Relaxed structures from a DFT study of CO adsorbed on Si-terminated NbSi2(10-12)

They can include metastable forms and reference structures, such as a clean host or a free molecule. Learned potentials proposed many of the starting structures, and made any amorphous part.

A slab (CNb27OSi60), relaxed in rev-vdW-DF2 with the first 45 atoms held:
89
Lattice="14.3393 0 0 -4.658 10.7008 0 0 0 22.5" pbc="T T F"
Si 10.837 1.617 6
Si 6.56 2.243 6.037
Si -0.275 5.184 6
Si 9.787 5.81 6.037
Si 2.952 8.751 6
Si -1.325 9.377 6.037
Si 13.782 0.504 6.487
Si 2.67 4.071 6.487
Si 5.897 7.638 6.487
Nb 8.364 0.541 6.881
Si 4.105 1.081 6.863
Nb 11.592 4.108 6.881
Si 7.332 4.648 6.863
Nb 0.479 7.674 6.881
Si 10.559 8.215 6.863
Nb 0.284 2.986 7.313
Nb 3.511 6.553 7.313
Nb 6.738 10.12 7.313
Nb 1.702 0.082 7.744
Nb 4.929 3.648 7.744
Nb 8.156 7.215 7.744
Si 9.119 3.031 7.763
Si -1.993 6.598 7.763
Si 1.234 10.165 7.763
Si 12.238 1.901 8.138
Si 1.126 5.468 8.138
Si 4.353 9.035 8.138
Si 6.803 2.023 8.588
Si 2.526 2.649 8.626
Si 10.03 5.59 8.588
Si 5.753 6.216 8.626
Si -1.082 9.157 8.588
Si 8.981 9.783 8.626
Si 9.748 0.911 9.076
Si -1.364 4.478 9.076
Si 1.863 8.045 9.076
Nb 4.331 0.947 9.47
Si 0.071 1.487 9.451
Nb 7.558 4.514 9.47
Si 3.298 5.054 9.451
Nb 10.785 8.081 9.47
Si 6.525 8.621 9.451
Nb 10.589 3.393 9.901
Nb -0.523 6.96 9.901
Nb 2.704 10.526 9.901
Nb 12.005 0.494 10.31
Si 5.09 3.434 10.319
Nb 0.896 4.062 10.315
Si 8.307 6.99 10.32
Nb 4.12 7.629 10.31
Si -2.799 10.564 10.32
Si 8.218 2.306 10.709
Si 11.445 5.87 10.712
Si 0.335 9.448 10.727
Si 12.835 3.063 11.183
Si 1.733 6.639 11.157
Si 9.181 9.568 11.246
Si 4.952 10.203 11.18
Si 2.726 2.436 11.254
Si 5.958 6.003 11.258
Si 5.717 1.344 11.684
Si 8.932 4.896 11.715
Si -2.166 8.475 11.703
Nb 0.311 1.382 12.036
Nb 3.541 4.946 12.037
Nb 6.765 8.517 12.04
Si 10.46 1.895 12.212
Si -0.645 5.442 12.203
Si 2.58 9.042 12.216
Nb 3.355 0.22 12.409
Nb 6.586 3.776 12.407
Nb 9.81 7.347 12.402
Si 12.276 0.215 12.946
Nb 7.964 0.885 12.867
Nb 11.191 4.435 12.864
Si 4.383 7.371 12.941
Nb 0.095 8.018 12.941
Si 1.146 3.765 12.958
Si 4.202 2.636 13.207
Si 7.425 6.202 13.216
Si -3.695 9.773 13.204
Si 1.714 6.118 13.519
Si -2.232 6.818 13.534
Si 12.79 2.577 13.581
Si 8.914 3.296 13.606
Si 4.93 9.743 13.579
Si 1.039 10.488 13.599
C -0.108 8.296 15.042
O -0.21 8.422 16.187

A slab (CNb27OSi60), relaxed in rev-vdW-DF2 with the first 45 atoms held:
89
Lattice="14.3393 0 0 -4.658 10.7008 0 0 0 22.5" pbc="T T F"
Si 10.837 1.617 6
Si 6.56 2.243 6.037
Si -0.275 5.184 6
Si 9.787 5.81 6.037
Si 2.952 8.751 6
Si -1.325 9.377 6.037
Si 13.782 0.504 6.487
Si 2.67 4.071 6.487
Si 5.897 7.638 6.487
Nb 8.364 0.541 6.881
Si 4.105 1.081 6.863
Nb 11.592 4.108 6.881
Si 7.332 4.648 6.863
Nb 0.479 7.674 6.881
Si 10.559 8.215 6.863
Nb 0.284 2.986 7.313
Nb 3.511 6.553 7.313
Nb 6.738 10.12 7.313
Nb 1.702 0.082 7.744
Nb 4.929 3.648 7.744
Nb 8.156 7.215 7.744
Si 9.119 3.031 7.763
Si -1.993 6.598 7.763
Si 1.234 10.165 7.763
Si 12.238 1.901 8.138
Si 1.126 5.468 8.138
Si 4.353 9.035 8.138
Si 6.803 2.023 8.588
Si 2.526 2.649 8.626
Si 10.03 5.59 8.588
Si 5.753 6.216 8.626
Si -1.082 9.157 8.588
Si 8.981 9.783 8.626
Si 9.748 0.911 9.076
Si -1.364 4.478 9.076
Si 1.863 8.045 9.076
Nb 4.331 0.947 9.47
Si 0.071 1.487 9.451
Nb 7.558 4.514 9.47
Si 3.298 5.054 9.451
Nb 10.785 8.081 9.47
Si 6.525 8.621 9.451
Nb 10.589 3.393 9.901
Nb -0.523 6.96 9.901
Nb 2.704 10.526 9.901
Nb 12.005 0.497 10.309
Si 5.084 3.423 10.324
Nb 0.894 4.059 10.309
Si 8.31 6.992 10.342
Nb 4.117 7.631 10.305
Si -2.801 10.553 10.329
Si 8.22 2.305 10.711
Si 11.443 5.863 10.722
Si 0.336 9.439 10.711
Si 12.832 3.069 11.179
Si 5.942 5.983 11.212
Si 1.724 6.637 11.177
Si 9.155 9.539 11.239
Si 4.944 10.21 11.186
Si 2.725 2.428 11.257
Si 5.71 1.326 11.706
Si 8.934 4.895 11.716
Si -2.17 8.432 11.716
Nb 0.302 1.39 12.034
Nb 3.535 4.949 12.033
Nb 6.74 8.516 12.037
Si 10.463 1.892 12.215
Si -0.63 5.446 12.197
Si 2.581 9.03 12.211
Nb 3.367 0.201 12.412
Nb 6.585 3.77 12.417
Nb 9.815 7.335 12.504
Nb 7.963 0.887 12.867
Si 1.165 3.797 12.948
Nb 11.191 4.445 12.882
Si 4.38 7.353 12.942
Nb 0.089 8.018 12.866
Si 12.259 0.211 12.951
Si -3.667 9.827 13.135
Si 4.206 2.639 13.209
Si 7.341 6.203 13.198
Si 12.8 2.586 13.575
Si 8.926 3.28 13.603
Si 1.714 6.174 13.573
Si -2.118 6.814 13.606
Si 4.899 9.72 13.582
Si 1.043 10.428 13.6
C 9.498 7.375 14.618
O 9.336 7.433 15.763

A slab (CNb27OSi60), relaxed in rev-vdW-DF2 with the first 45 atoms held:
89
Lattice="14.3393 0 0 -4.658 10.7008 0 0 0 22.5" pbc="T T F"
Si 10.837 1.617 6
Si 6.56 2.243 6.037
Si -0.275 5.184 6
Si 9.787 5.81 6.037
Si 2.952 8.751 6
Si -1.325 9.377 6.037
Si 13.782 0.504 6.487
Si 2.67 4.071 6.487
Si 5.897 7.638 6.487
Nb 8.364 0.541 6.881
Si 4.105 1.081 6.863
Nb 11.592 4.108 6.881
Si 7.332 4.648 6.863
Nb 0.479 7.674 6.881
Si 10.559 8.215 6.863
Nb 0.284 2.986 7.313
Nb 3.511 6.553 7.313
Nb 6.738 10.12 7.313
Nb 1.702 0.082 7.744
Nb 4.929 3.648 7.744
Nb 8.156 7.215 7.744
Si 9.119 3.031 7.763
Si -1.993 6.598 7.763
Si 1.234 10.165 7.763
Si 12.238 1.901 8.138
Si 1.126 5.468 8.138
Si 4.353 9.035 8.138
Si 6.803 2.023 8.588
Si 2.526 2.649 8.626
Si 10.03 5.59 8.588
Si 5.753 6.216 8.626
Si -1.082 9.157 8.588
Si 8.981 9.783 8.626
Si 9.748 0.911 9.076
Si -1.364 4.478 9.076
Si 1.863 8.045 9.076
Nb 4.331 0.947 9.47
Si 0.071 1.487 9.451
Nb 7.558 4.514 9.47
Si 3.298 5.054 9.451
Nb 10.785 8.081 9.47
Si 6.525 8.621 9.451
Nb 10.589 3.393 9.901
Nb -0.523 6.96 9.901
Nb 2.704 10.526 9.901
Nb 12.008 0.496 10.315
Si 5.08 3.423 10.32
Nb 0.893 4.062 10.31
Si 8.313 6.997 10.32
Nb 4.12 7.628 10.31
Si -2.795 10.568 10.319
Si 8.218 2.303 10.712
Si 11.447 5.881 10.728
Si 0.333 9.44 10.709
Si 12.845 3.074 11.158
Si 5.954 6.001 11.246
Si 1.725 6.636 11.181
Si 4.95 10.197 11.183
Si 2.731 2.436 11.258
Si 9.18 9.57 11.254
Si 5.705 1.329 11.715
Si 8.946 4.907 11.704
Si -2.168 8.478 11.685
Nb 0.315 1.379 12.036
Nb 3.538 4.95 12.04
Nb 6.765 8.516 12.036
Si 10.465 1.876 12.202
Si -0.648 5.475 12.216
Si 2.575 9.029 12.211
Nb 3.359 0.209 12.407
Nb 6.583 3.78 12.402
Nb 9.809 7.354 12.41
Nb 7.964 0.869 12.864
Si 1.157 3.803 12.941
Nb 11.207 4.449 12.941
Si 4.39 7.349 12.946
Nb 0.079 8.019 12.868
Si 12.258 0.197 12.958
Si 4.198 2.635 13.216
Si 7.418 6.205 13.203
Si -3.683 9.771 13.206
Si 12.825 2.547 13.519
Si 8.879 3.252 13.535
Si 1.703 6.175 13.579
Si -2.189 6.92 13.599
Si 4.904 9.71 13.58
Si 1.028 10.43 13.606
C 11.027 4.712 15.046
O 10.938 4.83 16.193
